Relaxed structures: Fm-3m Pt(111) on I41/amd GdVO4(100)

14 cells of Pt(111) on 2 of GdVO4(100), with [2-31] along [010]; the film is strained by −0.9% and −2.8% in the plane and +2.7% along its normal. The learned potential PET-MAD placed the film on the substrate, for up to three pairs of terminations. DFT then relaxed up to 6 Å on each side of the interface, with the rest of the substrate held and the rest of the film rigid, and the same atoms of each slab alone.

The interface (Gd24O96Pt84V24), relaxed in r2SCAN+rVV10:
228
Lattice="0 7.1589 0 -12.6334 0 0 0 0 48" pbc="T T F"
O -6.734 0 7.055
O -0.417 0 7.055
O -7.475 3.576 7.054
O -1.158 3.576 7.054
O -9.034 1.302 8.186
O -2.718 1.302 8.186
O -11.49 2.271 8.185
O -5.173 2.271 8.185
V -12.632 3.577 8.239
V -6.315 3.577 8.239
O -11.491 4.884 8.181
O -5.174 4.884 8.181
O -9.031 5.85 8.184
O -2.715 5.85 8.184
V -7.893 7.156 8.241
V -1.576 7.156 8.241
Gd -9.424 3.575 8.371
Gd -3.107 3.575 8.371
Gd -11.102 7.156 8.37
Gd -4.786 7.156 8.37
O -7.388 3.579 9.612
O -1.071 3.579 9.612
O -6.82 7.153 9.614
O -0.503 7.153 9.614
O -9.945 3.58 10.537
O -3.628 3.58 10.537
O -10.581 7.155 10.538
O -4.264 7.155 10.538
V -9.466 0 11.843
V -3.15 0 11.843
V -11.06 3.579 11.842
Gd -7.889 3.579 11.829
V -4.744 3.579 11.842
Gd -1.572 3.579 11.829
Gd -6.32 7.158 11.831
Gd -0.004 7.158 11.831
O -8.38 1.313 11.852
O -2.063 1.313 11.852
O -12.145 2.265 11.852
O -5.828 2.265 11.852
O -12.149 4.891 11.853
O -5.832 4.891 11.853
O -8.38 5.845 11.857
O -2.064 5.845 11.857
O -10.567 0 13.142
O -4.25 0 13.142
O -9.962 3.579 13.142
O -3.646 3.579 13.142
O -6.804 0 14.089
O -0.487 0 14.089
O -7.409 3.579 14.089
O -1.092 3.579 14.089
Gd -11.054 0 15.405
V -7.896 0 15.405
Gd -4.737 0 15.405
V -1.579 0 15.405
O -8.988 1.316 15.405
O -2.671 1.316 15.405
O -11.541 2.263 15.405
O -5.225 2.263 15.405
Gd -9.475 3.579 15.405
V -6.317 3.579 15.405
Gd -3.158 3.579 15.405
V 0 3.579 15.405
O -11.541 4.895 15.405
O -5.225 4.895 15.405
O -8.988 5.843 15.405
O -2.671 5.843 15.405
O -6.804 0 16.721
O -0.487 0 16.721
O -7.409 3.579 16.721
O -1.092 3.579 16.721
O -10.567 0 17.669
O -4.25 0 17.669
O -9.962 3.579 17.669
O -3.646 3.579 17.669
V -9.475 0 18.985
Gd -6.317 0 18.985
V -3.158 0 18.985
Gd 0 0 18.985
O -8.383 1.316 18.985
O -2.066 1.316 18.985
O -12.146 2.263 18.985
O -5.83 2.263 18.985
V -11.054 3.579 18.985
Gd -7.896 3.579 18.985
V -4.737 3.579 18.985
Gd -1.579 3.579 18.985
O -12.146 4.895 18.985
O -5.83 4.895 18.985
O -8.383 5.843 18.985
O -2.066 5.843 18.985
O -10.567 0 20.301
O -4.25 0 20.301
O -9.962 3.579 20.301
O -3.646 3.579 20.301
O -6.804 0 21.248
O -0.487 0 21.248
O -7.409 3.579 21.248
O -1.092 3.579 21.248
O -11.55 4.897 22.549
O -8.984 5.843 22.549
Gd -11.056 0.005 22.555
V -1.575 0.007 22.564
O -8.988 1.305 22.573
O -2.665 1.317 22.556
O -11.546 2.276 22.578
O -5.234 2.264 22.559
Gd -9.478 3.576 22.556
V -6.325 3.573 22.566
Gd -3.152 3.584 22.556
V -0.006 3.588 22.572
O -5.231 4.883 22.576
O -2.67 5.856 22.574
V -7.894 7.152 22.569
Gd -4.748 7.155 22.554
O -0.478 0.026 23.875
O -7.425 3.554 23.876
O -1.084 3.614 23.898
O -6.819 7.13 23.895
O -4.289 0.063 24.8
O -3.614 3.521 24.802
O -9.979 3.656 24.806
O -10.562 7.09 24.806
O -5.894 4.896 25.946
O -8.338 1.301 26.025
O -12.203 2.286 26.016
V -4.782 3.602 26.042
O -2.018 5.851 25.956
V -3.128 7.147 26.045
V -9.469 0.025 26.109
Gd -0.015 0.015 26.149
V -11.075 3.561 26.106
Gd -7.894 3.573 26.149
O -2.073 1.333 26.16
O -5.839 2.258 26.17
Gd -1.597 3.6 26.19
Gd -6.314 7.145 26.186
O -12.133 4.9 26.265
O -8.411 5.846 26.262
O -10.642 0.219 27.349
O -9.9 3.364 27.345
O -3.727 3.762 27.366
O -4.198 6.996 27.362
Pt -0.819 0.043 29.216
Pt -7.134 3.638 29.237
Pt -12.592 2.613 29.324
Pt -4.412 4.152 29.349
Pt -6.284 6.193 29.332
Pt -3.526 6.701 29.346
Pt -10.755 0.558 29.367
Pt -8.018 1.072 29.369
Pt -5.372 1.613 29.449
Pt -9.854 3.127 29.374
Pt -1.69 4.641 29.358
Pt -11.687 5.171 29.435
Pt -2.594 2.064 29.465
Pt -8.912 5.663 29.456
Pt -11.081 1.999 31.626
Pt -4.777 5.567 31.631
Pt -2.097 6.129 31.632
Pt -6.591 0.461 31.732
Pt -3.894 0.998 31.725
Pt -1.159 1.492 31.707
Pt -8.387 2.536 31.668
Pt -5.691 3.036 31.71
Pt -2.96 3.551 31.739
Pt -0.277 4.044 31.728
Pt -10.208 4.576 31.72
Pt -7.479 5.069 31.715
Pt -12.016 6.617 31.705
Pt -9.281 7.126 31.73
Pt -2.375 0.414 33.99
Pt -12.296 0.939 33.971
Pt -9.602 1.44 33.993
Pt -6.89 1.96 34.003
Pt -4.178 2.457 34.031
Pt -1.474 2.981 34.024
Pt -11.401 3.482 33.986
Pt -8.695 3.99 33.993
Pt -5.979 4.513 33.978
Pt -3.281 5.023 33.995
Pt -0.582 5.545 33.984
Pt -10.502 6.037 34.024
Pt -7.792 6.558 34.023
Pt -5.082 7.055 33.982
Pt -10.778 0.377 36.295
Pt -8.071 0.889 36.295
Pt -5.363 1.4 36.295
Pt -2.656 1.911 36.295
Pt -12.582 2.423 36.295
Pt -9.875 2.934 36.295
Pt -7.168 3.445 36.295
Pt -4.461 3.957 36.295
Pt -1.754 4.468 36.295
Pt -11.68 4.979 36.295
Pt -8.973 5.491 36.295
Pt -6.266 6.002 36.295
Pt -3.559 6.513 36.295
Pt -0.852 7.025 36.295
Pt -6.567 0.374 38.609
Pt -3.86 0.885 38.609
Pt -1.152 1.396 38.609
Pt -11.079 1.908 38.609
Pt -8.371 2.419 38.609
Pt -5.664 2.93 38.609
Pt -2.957 3.442 38.609
Pt -0.25 3.953 38.609
Pt -10.176 4.465 38.609
Pt -7.469 4.976 38.609
Pt -4.762 5.487 38.609
Pt -2.055 5.999 38.609
Pt -11.981 6.51 38.609
Pt -9.274 7.021 38.609
Pt -2.356 0.374 40.964
Pt -12.282 0.886 40.964
Pt -9.575 1.397 40.964
Pt -6.868 1.909 40.964
Pt -4.161 2.42 40.964
Pt -1.454 2.931 40.964
Pt -11.38 3.442 40.964
Pt -8.673 3.954 40.964
Pt -5.966 4.465 40.964
Pt -3.259 4.977 40.964
Pt -0.551 5.488 40.964
Pt -10.478 5.999 40.964
Pt -7.77 6.511 40.964
Pt -5.063 7.022 40.964

The strained slab of Fm-3m Pt(111) alone (Pt84), relaxed in r2SCAN+rVV10:
84
Lattice="0 7.1589 0 -12.6334 0 0 0 0 25.6" pbc="T T F"
Pt -0.803 0.11 7.049
Pt -10.729 0.622 7.049
Pt -8.022 1.133 7.049
Pt -5.315 1.644 7.049
Pt -2.608 2.156 7.049
Pt -12.534 2.667 7.049
Pt -9.827 3.178 7.049
Pt -7.12 3.69 7.049
Pt -4.412 4.201 7.049
Pt -1.705 4.712 7.049
Pt -11.632 5.224 7.049
Pt -8.925 5.735 7.049
Pt -6.217 6.246 7.049
Pt -3.51 6.758 7.049
Pt -9.317 0.021 9.371
Pt -6.609 0.532 9.371
Pt -3.902 1.044 9.371
Pt -1.195 1.555 9.371
Pt -11.121 2.066 9.371
Pt -8.414 2.578 9.371
Pt -5.707 3.089 9.371
Pt -3 3.6 9.371
Pt -0.293 4.112 9.371
Pt -10.219 4.623 9.371
Pt -7.512 5.134 9.371
Pt -4.805 5.646 9.371
Pt -2.098 6.157 9.371
Pt -12.024 6.668 9.371
Pt -2.476 0.446 11.663
Pt -12.402 0.958 11.663
Pt -9.695 1.469 11.663
Pt -6.988 1.98 11.663
Pt -4.281 2.492 11.663
Pt -1.574 3.003 11.663
Pt -11.5 3.514 11.663
Pt -8.793 4.026 11.663
Pt -6.085 4.537 11.663
Pt -3.378 5.048 11.663
Pt -0.671 5.56 11.663
Pt -10.598 6.071 11.663
Pt -7.89 6.582 11.663
Pt -5.183 7.094 11.663
Pt -10.926 0.388 13.959
Pt -8.219 0.899 13.959
Pt -5.512 1.411 13.959
Pt -2.805 1.922 13.959
Pt -0.098 2.433 13.959
Pt -10.024 2.945 13.959
Pt -7.317 3.456 13.959
Pt -4.61 3.967 13.959
Pt -1.903 4.479 13.959
Pt -11.829 4.99 13.959
Pt -9.122 5.501 13.959
Pt -6.414 6.013 13.959
Pt -3.707 6.524 13.959
Pt -1 7.035 13.959
Pt -6.715 0.385 16.273
Pt -4.008 0.896 16.273
Pt -1.301 1.407 16.273
Pt -11.227 1.919 16.273
Pt -8.52 2.43 16.273
Pt -5.813 2.941 16.273
Pt -3.106 3.453 16.273
Pt -0.399 3.964 16.273
Pt -10.325 4.475 16.273
Pt -7.618 4.987 16.273
Pt -4.91 5.498 16.273
Pt -2.203 6.009 16.273
Pt -12.13 6.521 16.273
Pt -9.422 7.032 16.273
Pt -2.505 0.385 18.627
Pt -12.431 0.897 18.627
Pt -9.724 1.408 18.627
Pt -7.017 1.919 18.627
Pt -4.31 2.431 18.627
Pt -1.602 2.942 18.627
Pt -11.529 3.453 18.627
Pt -8.822 3.965 18.627
Pt -6.114 4.476 18.627
Pt -3.407 4.987 18.627
Pt -0.7 5.499 18.627
Pt -10.626 6.01 18.627
Pt -7.919 6.521 18.627
Pt -5.212 7.033 18.627
